Relaxed structures from a DFT study of these cases:
- tricarbonyl(cycloheptatriene)molybdenum adsorbed on a full inhibitor layer of bis(dimethylamino)dimethylsilane (bound by SiMe2(NMe2)2 + H* → SiC4H12N* + C2H7N; 2.1 per nm²) on amorphous SiO2 with 4.1 OH per nm²
- the reaction [C4H12NSi]* + Mo(cht)(CO)3 → [C4H12NSi]Mo(cht)(CO)2* + CO (Mo(cht)(CO)3 = tricarbonyl(cycloheptatriene)molybdenum) at a full inhibitor layer of bis(dimethylamino)dimethylsilane (bound by SiMe2(NMe2)2 + H* → SiC4H12N* + C2H7N; 2.1 per nm²) on amorphous SiO2 with 4.1 OH per nm²
- the reaction O-H* + Mo(cht)(CO)3 → O-Mo(CO)3(cht·H)* (Mo(cht)(CO)3 = tricarbonyl(cycloheptatriene)molybdenum) at a full inhibitor layer of bis(dimethylamino)dimethylsilane (bound by SiMe2(NMe2)2 + H* → SiC4H12N* + C2H7N; 2.1 per nm²) on amorphous SiO2 with 4.1 OH per nm²
- the reaction Mo(cht)(CO)3 → Mo(cht)(CO)2* + CO (Mo(cht)(CO)3 = tricarbonyl(cycloheptatriene)molybdenum) at a full inhibitor layer of bis(dimethylamino)dimethylsilane (bound by SiMe2(NMe2)2 + H* → SiC4H12N* + C2H7N; 2.1 per nm²) on amorphous SiO2 with 4.1 OH per nm²
- tricarbonyl(cycloheptatriene)molybdenum adsorbed on a full inhibitor layer of bis(dimethylamino)dimethylsilane (bound by SiMe2(NMe2)2 + H* → SiC4H12N* + C2H7N; 2.1 per nm²), less one molecule per cell, on amorphous SiO2 with 4.1 OH per nm²
- the reaction O-H* + Mo(cht)(CO)3 → O-Mo(CO)3(cht·H)* (Mo(cht)(CO)3 = tricarbonyl(cycloheptatriene)molybdenum) at a full inhibitor layer of bis(dimethylamino)dimethylsilane (bound by SiMe2(NMe2)2 + H* → SiC4H12N* + C2H7N; 2.1 per nm²), less one molecule per cell, on amorphous SiO2 with 4.1 OH per nm²
- the reaction Mo(cht)(CO)3 → Mo(cht)(CO)2* + CO (Mo(cht)(CO)3 = tricarbonyl(cycloheptatriene)molybdenum) at a full inhibitor layer of bis(dimethylamino)dimethylsilane (bound by SiMe2(NMe2)2 + H* → SiC4H12N* + C2H7N; 2.1 per nm²), less one molecule per cell, on amorphous SiO2 with 4.1 OH per nm²
- the reaction [C4H12NSi]* + Mo(cht)(CO)3 → [C4H12NSi]Mo(cht)(CO)2* + CO (Mo(cht)(CO)3 = tricarbonyl(cycloheptatriene)molybdenum) at a full inhibitor layer of bis(dimethylamino)dimethylsilane (bound by SiMe2(NMe2)2 + H* → SiC4H12N* + C2H7N; 2.1 per nm²), less one molecule per cell, on amorphous SiO2 with 4.1 OH per nm²

They can include metastable forms and reference structures, such as a clean host or a free molecule. Learned potentials proposed many of the starting structures, and made any amorphous part.

A slab (C17H42MoN2O62Si31), relaxed in r2SCAN+rVV10 with the first 34 atoms held:
155
Lattice="12.0481 0 0 -0.1842 12.0409 0 0 0 30" pbc="T T F"
H 6.495 8.504 6
H 1.397 2.37 6.221
H 5.891 4.253 6.189
H 11.44 11.547 6.236
O 0.269 11.591 6.618
O 0.771 2.226 6.933
O 8.161 3.645 7.092
H 10.633 4.226 7.212
Si 6.606 3.958 7.436
Si 6.571 8.685 7.449
Si 0.771 0.764 7.654
O 7.192 10.182 7.744
H 2.94 4.14 7.884
Si 9.444 3.98 8.027
O 5.941 2.668 8.148
O 7.549 7.546 8.092
O 5.076 8.57 8.086
O 2.237 0.405 8.21
O 6.488 5.182 8.481
O 9.145 0.083 8.704
O 11.695 0.874 8.784
O 9.067 5.368 8.81
O 3.884 10.753 8.875
O 9.703 2.679 8.951
Si 7.654 6.183 8.968
Si 7.948 10.878 9.001
Si 3.326 0.06 9.346
Si 10.2 1.178 9.301
Si 4.285 9.267 9.312
O 8.806 9.659 9.647
O 2.968 8.441 9.835
O 6.863 11.426 10.101
O 5.329 9.28 10.562
O 2.308 11.819 10.685
Si 3.012 4.297 9.334
O 3.018 5.893 9.473
O 4.472 1.162 9.66
Si 5.365 2.512 9.664
O 4.38 3.74 9.992
O 1.798 3.607 10.164
O 7.307 6.465 10.517
Si 2.857 7.024 10.583
O 6.546 2.617 10.78
O 10.357 1.104 10.902
Si 9.19 9.478 11.215
O 1.423 6.794 11.305
O 10.667 10.035 11.468
O 11.741 3.271 11.594
O 4.14 7.036 11.59
Si 1.308 3.321 11.686
O 9.015 7.968 11.732
Si 7.098 11.492 11.706
O 9.048 3.167 11.798
Si 10.46 2.352 11.944
Si 4.981 8.402 11.922
O 7.975 0.854 12.03
Si 7.61 2.426 11.99
Si 7.675 7.075 11.96
Si 2.011 0.3 12.132
O 8.153 10.344 12.112
O 1.986 1.933 12.222
O 0.318 11.843 12.345
O 6.417 7.962 12.521
O 1.724 4.578 12.661
O 5.852 11.341 12.727
Si 1.185 6.12 12.767
Si 11.435 10.607 12.764
O 3.992 9.259 12.87
O 8 5.933 13.03
O 0.305 9.363 13.24
O 2.747 11.626 13.261
O 10.736 1.781 13.42
O 11.723 6.134 13.356
O 7.044 2.738 13.472
O 1.951 7.178 13.76
O 10.386 11.203 13.871
Si 3.365 10.29 13.956
H 5.18 4.849 14.179
Si 1.147 8.5 14.325
H 7.847 10.146 14.273
Si 5.936 11.304 14.384
Si 10.266 0.664 14.485
Si 8.494 5.832 14.576
H 4.473 3.326 14.734
O 8.725 1.003 14.806
Si 7.35 1.867 14.838
O 9.706 6.895 14.831
O 9.107 4.373 14.865
Si 11.279 6.552 14.891
O 2.263 9.524 14.878
O 7.132 10.347 14.886
O 4.542 10.729 14.948
O 6.176 0.766 14.954
C 4.611 4.383 14.985
H 3.621 4.854 15.032
H 4.35 7.322 15.193
O 0.043 7.909 15.347
H 8.562 3.835 15.481
O 7.278 6.219 15.541
O 11.07 0.799 15.885
O 11.667 5.39 15.915
H 11.808 0.209 16.044
H 5.442 8.415 16.043
O 7.344 2.864 16.099
C 4.862 7.494 16.144
H 1.809 3.378 16.171
H 6.544 3.548 16.159
N 5.331 4.504 16.263
H 0.278 2.629 16.597
Si 6.011 6.108 16.563
H 2.203 6.399 16.699
H 4.103 7.66 16.91
C 1.07 3.278 16.972
H 4.382 2.82 17.09
H 9.964 3.755 17.107
Si 0.385 4.958 17.319
C 4.578 3.864 17.351
H 3.621 4.351 17.539
H 9.751 6.182 17.502
C 1.648 6.275 17.635
H 1.557 2.807 17.824
H 1.204 7.242 17.874
C 10.236 3.724 18.166
H 5.156 3.877 18.274
C 6.605 6.158 18.318
H 10.755 2.79 18.372
H 2.352 6.019 18.424
N 11.103 4.879 18.527
H 7.243 5.3 18.543
C 10.287 6.115 18.456
H 7.19 7.066 18.479
H 10.923 6.993 18.572
H 9.319 3.751 18.751
H 5.776 6.163 19.028
H 9.556 6.118 19.263
O 2.733 3.686 19.894
C 1.653 4.055 20.167
C 0.805 6.434 20.647
H 8.844 4.214 20.657
Mo -0.068 4.685 20.712
O 1.357 7.452 20.738
H 10.029 2.195 20.942
C 9.657 4.261 21.375
C 10.423 3.054 21.473
H 9.208 6.289 21.647
H 0.05 1.887 22.02
C 9.863 5.483 21.963
C 11.653 2.87 22.129
C 0.412 3.844 22.776
C 0.092 5.206 22.913
H 1.421 3.528 23.016
C 10.745 5.738 23.153
H 0.898 5.828 23.289
H 10.81 6.815 23.313
H 10.304 5.309 24.064
